Relaxed structures: P6/mmm AlB2(0001) on P63/mmc Zr2InN(0001)

9 cells of AlB2(0001) on 7 of Zr2InN(0001), with [2-1-10] along [5-4-10]; the film is strained by −3.0% and −3.0% in the plane and +0.5% along its normal. The learned potential PET-MAD placed the film on the substrate, for up to three pairs of terminations. DFT then relaxed up to 6 Å on each side of the interface, with the rest of the substrate held and the rest of the film rigid, and the same atoms of each slab alone.

The interface (36 Al, 72 B, 14 In, 14 N and 28 Zr atoms), relaxed in r2SCAN+rVV10:
164
Lattice="-1.6427 8.5357 0 -6.5708 -5.6905 0 0 0 40.32" pbc="T T F"
In -6.575 -3.805 7.149
In -4.933 -0.96 7.149
In -1.647 -0.96 7.149
In -6.575 1.886 7.149
In -3.29 1.886 7.149
In -4.933 4.731 7.149
In -1.647 4.731 7.149
Zr -6.573 -1.897 9.643
Zr -3.288 -1.897 9.643
Zr -4.931 0.948 9.643
Zr -1.645 0.948 9.643
Zr -6.573 3.793 9.643
Zr -3.288 3.794 9.643
Zr -1.645 6.639 9.643
N -4.928 -2.846 10.865
N -6.571 0 10.865
N -3.286 -0.001 10.865
N 0 0 10.865
N -4.928 2.845 10.865
N -1.643 2.845 10.865
N -3.286 5.69 10.865
Zr -6.571 -3.794 12.136
Zr -4.928 -0.948 12.136
Zr -1.643 -0.948 12.136
Zr -6.571 1.897 12.136
Zr -3.285 1.897 12.136
Zr -4.928 4.742 12.136
Zr -1.643 4.742 12.136
In -6.571 -1.897 14.604
In -3.285 -1.897 14.604
In -4.928 0.948 14.604
In -1.643 0.948 14.604
In -6.571 3.794 14.604
In -3.285 3.794 14.604
In -1.643 6.639 14.604
Zr -3.278 1.896 17.048
Zr -6.581 -3.783 17.086
Zr -1.658 -0.953 17.072
Zr -4.911 -0.941 17.08
Zr -6.566 1.916 17.072
Zr -4.922 4.729 17.078
Zr -1.623 4.734 17.068
N -4.928 -2.846 18.264
N -6.561 0.037 18.273
N -3.283 -0.033 18.34
N -0.038 -0.019 18.27
N -4.961 2.861 18.349
N -1.618 2.854 18.346
N -3.254 5.662 18.272
Zr -3.251 -2.048 19.613
Zr -6.475 -1.795 19.617
Zr -4.876 0.97 19.568
Zr -1.684 0.97 19.584
Zr -3.282 3.737 19.578
Zr -6.714 3.835 19.607
Zr -1.649 6.626 19.576
B -4.957 -2.842 21.489
B -3.317 1.904 21.536
B -6.628 -3.205 21.584
B -4.442 -1.213 21.573
B -7.682 2.507 21.649
B -5.457 4.431 21.599
B -2.766 -0.897 21.679
B -7.192 -0.316 21.664
B -5.555 0.013 21.729
B -6.023 2.83 21.704
B -1.171 3.782 21.679
B -3.836 4.785 21.739
B -3.301 6.362 21.659
B -2.213 0.659 21.842
B -0.568 0.916 21.765
B -4.953 1.567 21.831
B -2.795 3.481 21.845
B -1.675 6.648 21.871
Al -3.339 -2.511 23.148
Al -6.054 -1.599 23.144
Al -5.487 -4.404 23.157
Al -1.129 -0.624 23.246
Al -3.871 0.313 23.219
Al -6.602 1.267 23.241
Al -1.669 2.226 23.228
Al -4.419 3.175 23.224
Al -2.226 5.065 23.243
B -4.962 -2.839 24.85
B -6.605 -3.15 24.872
B -4.412 -1.254 24.87
B -2.769 -0.94 24.893
B -7.151 -0.303 24.904
B -5.51 0.005 24.9
B -2.221 0.641 24.91
B -0.582 0.958 24.906
B -4.963 1.592 24.913
B -3.319 1.906 24.91
B -7.698 2.54 24.903
B -6.056 2.85 24.897
B -2.768 3.49 24.911
B -1.132 3.805 24.893
B -5.506 4.435 24.874
B -3.866 4.751 24.899
B -3.315 6.333 24.905
B -1.676 6.646 24.922
Al -5.509 -4.417 26.493
Al -3.318 -2.521 26.493
Al -6.056 -1.572 26.493
Al -1.128 -0.624 26.493
Al -3.866 0.325 26.493
Al -6.604 1.273 26.493
Al -1.676 2.221 26.493
Al -4.414 3.17 26.493
Al -2.223 5.067 26.493
B -6.606 -3.152 28.133
B -4.962 -2.836 28.133
B -4.416 -1.255 28.133
B -2.772 -0.939 28.133
B -7.154 -0.307 28.133
B -5.51 0.009 28.133
B -2.226 0.642 28.133
B -0.582 0.958 28.133
B -4.963 1.59 28.133
B -3.32 1.906 28.133
B -7.701 2.539 28.133
B -6.057 2.855 28.133
B -2.773 3.487 28.133
B -1.129 3.803 28.133
B -5.511 4.436 28.133
B -3.867 4.751 28.133
B -3.321 6.332 28.133
B -1.677 6.648 28.133
Al -5.513 -4.415 29.762
Al -3.322 -2.519 29.762
Al -6.06 -1.57 29.762
Al -1.132 -0.622 29.762
Al -3.87 0.327 29.762
Al -6.608 1.275 29.762
Al -1.68 2.224 29.762
Al -4.417 3.172 29.762
Al -2.227 5.069 29.762
B -6.605 -3.153 31.358
B -4.962 -2.836 31.357
B -4.415 -1.256 31.358
B -2.772 -0.939 31.357
B -7.152 -0.307 31.358
B -5.51 0.009 31.357
B -2.224 0.641 31.358
B -0.581 0.958 31.357
B -4.962 1.589 31.358
B -3.319 1.906 31.357
B -7.7 2.538 31.358
B -6.057 2.854 31.357
B -2.772 3.486 31.358
B -1.129 3.803 31.357
B -5.51 4.434 31.358
B -3.867 4.751 31.357
B -3.32 6.331 31.358
B -1.677 6.648 31.357
Al -5.512 -4.41 33.167
Al -3.322 -2.513 33.167
Al -6.059 -1.565 33.167
Al -1.131 -0.617 33.167
Al -3.869 0.332 33.167
Al -6.607 1.28 33.167
Al -1.679 2.229 33.167
Al -4.417 3.177 33.167
Al -2.227 5.074 33.167

The strained slab of P6/mmm AlB2(0001) alone (36 Al and 72 B atoms), relaxed in r2SCAN+rVV10:
108
Lattice="-1.6427 8.5357 0 -6.5708 -5.6905 0 0 0 25.6" pbc="T T F"
B -6.611 -3.154 7.062
B -4.966 -2.833 7.062
B -4.42 -1.257 7.062
B -2.776 -0.937 7.062
B -7.158 -0.309 7.062
B -5.514 0.012 7.062
B -2.23 0.64 7.062
B -0.586 0.96 7.062
B -4.968 1.588 7.062
B -3.324 1.909 7.062
B -7.706 2.536 7.062
B -6.062 2.857 7.062
B -2.778 3.485 7.062
B -1.134 3.805 7.062
B -5.516 4.433 7.062
B -3.871 4.754 7.062
B -3.325 6.33 7.062
B -1.681 6.651 7.062
Al -5.515 -4.416 8.549
Al -3.325 -2.519 8.549
Al -6.062 -1.571 8.549
Al -1.134 -0.623 8.549
Al -3.872 0.326 8.549
Al -6.61 1.274 8.549
Al -1.682 2.223 8.549
Al -4.42 3.171 8.549
Al -2.23 5.068 8.549
B -6.61 -3.15 10.301
B -4.969 -2.837 10.301
B -4.42 -1.253 10.301
B -2.778 -0.941 10.301
B -7.158 -0.304 10.301
B -5.516 0.008 10.301
B -2.23 0.644 10.301
B -0.588 0.956 10.301
B -4.967 1.592 10.301
B -3.326 1.905 10.301
B -7.705 2.541 10.301
B -6.064 2.853 10.301
B -2.777 3.489 10.301
B -1.136 3.801 10.301
B -5.515 4.438 10.301
B -3.873 4.75 10.301
B -3.325 6.334 10.301
B -1.683 6.647 10.301
Al -5.516 -4.416 11.889
Al -3.326 -2.519 11.889
Al -6.064 -1.571 11.889
Al -1.136 -0.622 11.889
Al -3.874 0.326 11.889
Al -6.612 1.274 11.889
Al -1.683 2.223 11.889
Al -4.421 3.171 11.889
Al -2.231 5.068 11.889
B -6.614 -3.15 13.529
B -4.97 -2.834 13.529
B -4.423 -1.253 13.529
B -2.78 -0.938 13.529
B -7.161 -0.305 13.529
B -5.518 0.011 13.529
B -2.233 0.643 13.529
B -0.59 0.959 13.529
B -4.971 1.592 13.529
B -3.327 1.908 13.529
B -7.709 2.54 13.529
B -6.065 2.856 13.529
B -2.781 3.489 13.529
B -1.137 3.804 13.529
B -5.519 4.437 13.529
B -3.875 4.753 13.529
B -3.328 6.334 13.529
B -1.685 6.65 13.529
Al -5.52 -4.414 15.158
Al -3.33 -2.517 15.158
Al -6.068 -1.569 15.158
Al -1.14 -0.62 15.158
Al -3.878 0.328 15.158
Al -6.615 1.277 15.158
Al -1.687 2.225 15.158
Al -4.425 3.173 15.158
Al -2.235 5.07 15.158
B -6.613 -3.151 16.754
B -4.97 -2.835 16.753
B -4.422 -1.254 16.754
B -2.779 -0.938 16.753
B -7.16 -0.306 16.754
B -5.517 0.011 16.753
B -2.232 0.642 16.754
B -0.589 0.959 16.753
B -4.97 1.591 16.754
B -3.327 1.907 16.753
B -7.708 2.539 16.754
B -6.065 2.856 16.753
B -2.78 3.488 16.754
B -1.137 3.804 16.753
B -5.518 4.436 16.754
B -3.874 4.753 16.753
B -3.327 6.333 16.754
B -1.684 6.649 16.753
Al -5.52 -4.409 18.563
Al -3.329 -2.512 18.563
Al -6.067 -1.563 18.563
Al -1.139 -0.615 18.563
Al -3.877 0.333 18.563
Al -6.615 1.282 18.563
Al -1.687 2.23 18.563
Al -4.425 3.179 18.563
Al -2.234 5.075 18.563

The interface (36 Al, 72 B, 14 In, 14 N and 28 Zr atoms), relaxed in r2SCAN+rVV10:
164
Lattice="-1.6427 8.5357 0 -6.5708 -5.6905 0 0 0 40.32" pbc="T T F"
In -6.575 -3.805 7.041
In -4.933 -0.96 7.041
In -1.647 -0.96 7.041
In -6.575 1.886 7.041
In -3.29 1.886 7.041
In -4.933 4.731 7.041
In -1.647 4.731 7.041
Zr -6.573 -1.897 9.535
Zr -3.288 -1.897 9.535
Zr -4.931 0.948 9.535
Zr -1.645 0.948 9.535
Zr -6.573 3.793 9.535
Zr -3.288 3.794 9.535
Zr -1.645 6.639 9.535
N -4.928 -2.846 10.757
N -6.571 0 10.757
N -3.286 -0.001 10.757
N 0 0 10.757
N -4.928 2.845 10.757
N -1.643 2.845 10.757
N -3.286 5.69 10.757
Zr -6.571 -3.794 12.028
Zr -4.928 -0.948 12.028
Zr -1.643 -0.948 12.028
Zr -6.571 1.897 12.028
Zr -3.285 1.897 12.028
Zr -4.928 4.742 12.028
Zr -1.643 4.742 12.028
In -6.571 -1.897 14.496
In -3.285 -1.897 14.496
In -4.928 0.948 14.496
In -1.643 0.948 14.496
In -6.571 3.794 14.496
In -3.285 3.794 14.496
In -1.643 6.639 14.496
Zr -6.567 -3.802 16.956
Zr -4.927 -0.939 16.967
Zr -1.644 -0.946 16.957
Zr -6.574 1.895 16.969
Zr -3.279 1.9 16.96
Zr -4.932 4.739 16.981
Zr -1.634 4.74 16.971
N -4.903 -2.858 18.173
N -6.572 -0.009 18.22
N -3.307 0.008 18.201
N -4.937 2.86 18.18
N -1.626 2.851 18.198
N -3.304 5.664 18.168
N -1.651 8.508 18.199
Zr -1.652 0.941 19.441
Zr -6.504 -1.941 19.465
Zr -3.257 -1.883 19.492
Zr -4.95 1.009 19.474
Zr -6.614 3.791 19.503
Zr -3.284 3.754 19.508
Zr -1.703 6.58 19.467
Al -6.677 -4.232 21.813
Al -2.002 -0.623 21.819
Al -2.836 2.058 21.822
Al -4.518 -2.692 21.871
Al -7.36 1.53 21.908
Al -5.239 3.176 21.876
Al -0.865 4.276 21.943
Al -3.367 5.282 21.869
Al -4.89 -0.005 21.965
B -0.545 -0.297 23.644
B -3.291 0.618 23.649
B -1.654 0.951 23.627
B -1.123 2.542 23.645
B -4.937 4.746 23.648
B -4.941 -4.099 23.667
B -6.045 -2.856 23.66
B -2.745 -2.206 23.664
B -5.496 -1.275 23.682
B -3.847 -0.963 23.693
B -6.584 0.005 23.656
B -6.015 1.591 23.68
B -4.374 1.896 23.668
B -7.113 2.857 23.689
B -3.843 3.476 23.677
B -2.214 3.807 23.691
B -1.67 5.394 23.683
B -2.756 6.66 23.66
Al -6.585 -4.418 25.231
Al -4.396 -2.535 25.245
Al -7.143 -1.578 25.24
Al -2.198 -0.628 25.232
Al -4.935 0.307 25.244
Al -7.675 1.282 25.235
Al -2.749 2.209 25.235
Al -5.48 3.166 25.245
Al -3.302 5.07 25.243
B -4.941 -4.107 26.89
B -6.035 -2.843 26.889
B -2.751 -2.211 26.89
B -5.489 -1.262 26.89
B -3.845 -0.946 26.889
B -0.561 -0.314 26.89
B -6.583 0.002 26.889
B -3.299 0.635 26.89
B -1.655 0.951 26.889
B -6.036 1.583 26.89
B -4.393 1.899 26.889
B -1.108 2.532 26.89
B -7.13 2.847 26.889
B -3.846 3.48 26.89
B -2.202 3.796 26.889
B -4.94 4.744 26.889
B -1.656 5.377 26.89
B -2.75 6.641 26.889
Al -6.582 -4.425 28.53
Al -4.391 -2.528 28.53
Al -7.129 -1.579 28.53
Al -2.201 -0.631 28.53
Al -4.939 0.317 28.53
Al -7.677 1.266 28.53
Al -2.749 2.214 28.53
Al -5.487 3.163 28.53
Al -3.296 5.059 28.53
B -4.934 -4.109 30.132
B -6.029 -2.844 30.131
B -2.744 -2.212 30.132
B -5.482 -1.263 30.132
B -3.839 -0.947 30.131
B -0.554 -0.315 30.132
B -6.577 0.001 30.131
B -3.291 0.633 30.132
B -1.649 0.95 30.131
B -6.029 1.582 30.132
B -4.387 1.898 30.131
B -1.101 2.53 30.132
B -7.125 2.847 30.131
B -3.839 3.479 30.132
B -2.196 3.795 30.131
B -4.934 4.744 30.131
B -1.649 5.375 30.132
B -2.744 6.64 30.131
Al -6.575 -4.423 31.864
Al -4.385 -2.526 31.864
Al -7.122 -1.578 31.864
Al -2.194 -0.629 31.864
Al -4.932 0.319 31.864
Al -7.67 1.268 31.864
Al -2.742 2.216 31.864
Al -5.48 3.164 31.864
Al -3.289 5.061 31.864
B -4.929 -4.106 33.382
B -6.024 -2.841 33.383
B -2.738 -2.209 33.382
B -5.476 -1.26 33.382
B -3.834 -0.944 33.383
B -0.548 -0.312 33.382
B -6.571 0.004 33.383
B -3.286 0.636 33.382
B -1.643 0.953 33.383
B -6.024 1.585 33.382
B -4.381 1.901 33.383
B -1.096 2.533 33.382
B -7.119 2.85 33.383
B -3.834 3.482 33.382
B -2.191 3.798 33.383
B -4.929 4.746 33.383
B -1.643 5.378 33.382
B -2.738 6.643 33.383

The strained slab of P6/mmm AlB2(0001) alone (36 Al and 72 B atoms), relaxed in r2SCAN+rVV10:
108
Lattice="-1.6427 8.5357 0 -6.5708 -5.6905 0 0 0 25.6" pbc="T T F"
Al -6.599 -4.425 7.073
Al -4.409 -2.528 7.073
Al -7.147 -1.58 7.073
Al -2.219 -0.632 7.073
Al -4.956 0.317 7.073
Al -7.694 1.265 7.073
Al -2.766 2.214 7.073
Al -5.504 3.162 7.073
Al -3.314 5.059 7.073
B -4.954 -4.11 8.843
B -6.051 -2.85 8.843
B -2.764 -2.213 8.843
B -5.502 -1.265 8.843
B -3.861 -0.953 8.843
B -0.574 -0.317 8.843
B -6.598 -0.004 8.843
B -3.312 0.632 8.843
B -1.67 0.944 8.843
B -6.05 1.58 8.843
B -4.408 1.893 8.843
B -1.121 2.529 8.843
B -7.146 2.841 8.843
B -3.859 3.477 8.843
B -2.218 3.789 8.843
B -4.956 4.738 8.843
B -1.669 5.374 8.843
B -2.765 6.635 8.843
Al -6.598 -4.429 10.435
Al -4.408 -2.532 10.435
Al -7.146 -1.584 10.435
Al -2.217 -0.635 10.435
Al -4.955 0.313 10.435
Al -7.693 1.262 10.435
Al -2.765 2.21 10.435
Al -5.503 3.158 10.435
Al -3.313 5.055 10.435
B -4.956 -4.113 12.071
B -6.05 -2.849 12.07
B -2.765 -2.217 12.071
B -5.503 -1.268 12.071
B -3.86 -0.952 12.07
B -0.575 -0.32 12.071
B -6.597 -0.004 12.07
B -3.313 0.629 12.071
B -1.669 0.944 12.07
B -6.051 1.577 12.071
B -4.407 1.893 12.07
B -1.123 2.526 12.071
B -7.145 2.841 12.07
B -3.861 3.474 12.071
B -2.217 3.79 12.07
B -4.955 4.738 12.07
B -1.67 5.371 12.071
B -2.764 6.635 12.07
Al -6.596 -4.431 13.711
Al -4.406 -2.534 13.711
Al -7.144 -1.585 13.711
Al -2.216 -0.637 13.711
Al -4.954 0.311 13.711
Al -7.691 1.26 13.711
Al -2.763 2.208 13.711
Al -5.501 3.156 13.711
Al -3.311 5.053 13.711
B -4.949 -4.115 15.313
B -6.044 -2.85 15.312
B -2.758 -2.218 15.313
B -5.496 -1.269 15.313
B -3.854 -0.953 15.312
B -0.568 -0.321 15.313
B -6.591 -0.005 15.312
B -3.306 0.627 15.313
B -1.663 0.944 15.312
B -6.044 1.576 15.313
B -4.401 1.892 15.312
B -1.116 2.524 15.313
B -7.139 2.841 15.312
B -3.853 3.473 15.313
B -2.211 3.789 15.312
B -4.949 4.737 15.312
B -1.663 5.369 15.313
B -2.758 6.634 15.312
Al -6.589 -4.429 17.045
Al -4.399 -2.532 17.045
Al -7.137 -1.584 17.045
Al -2.209 -0.635 17.045
Al -4.946 0.313 17.045
Al -7.684 1.262 17.045
Al -2.756 2.21 17.045
Al -5.494 3.158 17.045
Al -3.304 5.055 17.045
B -4.943 -4.112 18.563
B -6.038 -2.847 18.564
B -2.753 -2.215 18.563
B -5.491 -1.267 18.563
B -3.848 -0.95 18.564
B -0.563 -0.318 18.563
B -6.586 -0.002 18.564
B -3.3 0.63 18.563
B -1.658 0.947 18.564
B -6.038 1.579 18.563
B -4.396 1.895 18.564
B -1.11 2.527 18.563
B -7.133 2.843 18.564
B -3.848 3.475 18.563
B -2.205 3.792 18.564
B -4.943 4.74 18.564
B -1.658 5.372 18.563
B -2.753 6.637 18.564
